Relaxed surfaces of MgBe2Te3 (Cmc21)

Miller indices refer to the conventional cell with roughly a = 12.6 Å, b = 7.2 Å, c = 6.8 Å. A slab's termination, or an adsorbate's site, needn't be the most stable one. Unless it was free, the lattice is the bulk crystal's, which may come from another functional.

A (310) slab (12 Be, 6 Mg and 18 Te atoms), relaxed in r2SCAN+rVV10:
36
Lattice="6.8066 0 0 0 12.5462 0 0 0 23.0287" pbc="T T F"
Te 0.512 4.987 6.953
Te 0.927 9.626 7.037
Te 0.939 1.035 7.425
Mg 3.046 5.139 7.76
Be 3.082 9.538 7.87
Be 3.188 0.978 7.994
Te 4.405 11.496 8.23
Mg 0.139 7.341 8.382
Be 0.138 11.488 8.394
Be 0.126 3.096 8.456
Te 4.41 2.924 8.643
Te 4.131 7.528 8.632
Te 0.995 3.353 10.768
Te 0.733 11.279 10.787
Be 3.46 3.215 10.924
Mg 3.51 11.458 10.922
Be 3.455 7.312 11.022
Te 0.982 7.303 11.093
Te 4.385 5.244 11.936
Be 0.051 5.235 12.007
Mg 0.107 1.088 12.107
Be 0.057 9.332 12.105
Te 4.136 1.267 12.242
Te 4.398 9.194 12.261
Te 0.727 5.018 14.396
Te 1.007 9.622 14.386
Be 3.541 1.059 14.635
Mg 3.542 5.206 14.647
Be 3.529 9.45 14.573
Te 1.002 1.05 14.799
Be 6.592 11.568 15.034
Be 6.486 3.008 15.158
Mg 6.449 7.407 15.269
Te 4.342 11.511 15.603
Te 4.33 2.92 15.992
Te 3.916 7.559 16.076

A (110) slab (8 Be, 4 Mg and 12 Te atoms), relaxed in r2SCAN+rVV10:
24
Lattice="6.8066 0 0 0 7.2366 0 0 0 24.8077" pbc="T T F"
Te 0.981 6.985 7.049
Te 3.984 4.228 7.212
Mg 6.625 4.631 7.721
Be 3.157 6.382 7.733
Te 4.389 0.725 9.047
Be 0.074 0.591 9.142
Be 3.444 3.007 9.259
Te 0.975 2.857 9.496
Te 0.713 6.49 11.137
Te 4.38 3.977 11.335
Mg 3.49 6.618 11.334
Be 0.044 4.125 11.382
Be 3.448 3.112 13.426
Mg 0.086 0.619 13.474
Te 0.977 3.259 13.473
Te 4.116 0.746 13.671
Te 4.378 4.379 15.312
Be 0.041 4.229 15.548
Be 3.477 6.646 15.666
Te 0.986 6.512 15.76
Be 6.56 0.855 17.075
Mg 3.222 2.605 17.087
Te 0.581 3.008 17.596
Te 4.384 0.251 17.759

A (001) slab (8 Be, 4 Mg and 12 Te atoms), relaxed in r2SCAN+rVV10 with the first 9 atoms held:
24
Lattice="7.2366 0 0 3.6078 6.2731 0 0 0 27.9333" pbc="T T F"
Be 4.145 1.057 13.028
Be 7.861 3.207 13.028
Mg 4.233 5.193 13.06
Te 6.505 1.265 13.695
Te 2.877 2.938 13.967
Te 6.863 5.244 13.967
Be 2.983 3.066 16.432
Be 6.699 5.216 16.432
Mg 6.612 1.08 16.464
Te 2.319 2.38 7.316
Mg 7.767 1.204 8.891
Be 2.931 2.947 9.514
Te 4.281 5.024 10.201
Be 6.64 5.286 10.261
Te 4.128 1.075 10.603
Te 7.957 3.355 10.676
Te 4.341 5.002 17.193
Te 3.989 1.013 17.426
Te 7.946 3.335 17.395
Be 4.634 0.557 19.683
Be 7.267 3.342 19.676
Mg 4.745 5.926 19.73
Te 6.547 1.391 20.823
Te 7.063 5.276 21.03

A (100) slab (12 Be, 6 Mg and 18 Te atoms), relaxed in r2SCAN+rVV10 with the first 20 atoms held:
36
Lattice="6.8066 0 0 0 7.2471 0 0 0 31.4522" pbc="T T F"
Be 3.393 2.463 11.608
Be 6.796 4.784 11.608
Te 0.928 2.521 11.764
Te 4.331 4.726 11.764
Te 4.331 1.103 13.424
Te 0.928 6.144 13.424
Be 6.796 1.16 13.58
Be 3.393 6.087 13.58
Te 0.656 2.162 15.726
Mg 3.425 2.376 15.726
Mg 0.021 4.872 15.726
Te 4.06 5.085 15.726
Be 6.796 1.16 17.872
Be 3.393 6.087 17.872
Te 4.331 1.103 18.028
Te 0.928 6.144 18.028
Te 0.928 2.521 19.688
Te 4.331 4.726 19.688
Be 3.393 2.463 19.844
Be 6.796 4.784 19.844
Te 0.911 2.488 7.043
Te 4.314 4.759 7.043
Be 3.112 2.883 7.803
Be 6.516 4.364 7.803
Mg 0.051 1.301 9.386
Mg 3.455 5.946 9.386
Te 4.058 1.44 9.469
Te 0.655 5.807 9.469
Te 4.058 1.44 21.983
Te 0.655 5.807 21.983
Mg 0.051 1.301 22.066
Mg 3.455 5.946 22.066
Be 3.112 2.883 23.649
Be 6.516 4.364 23.649
Te 0.911 2.488 24.409
Te 4.314 4.759 24.409
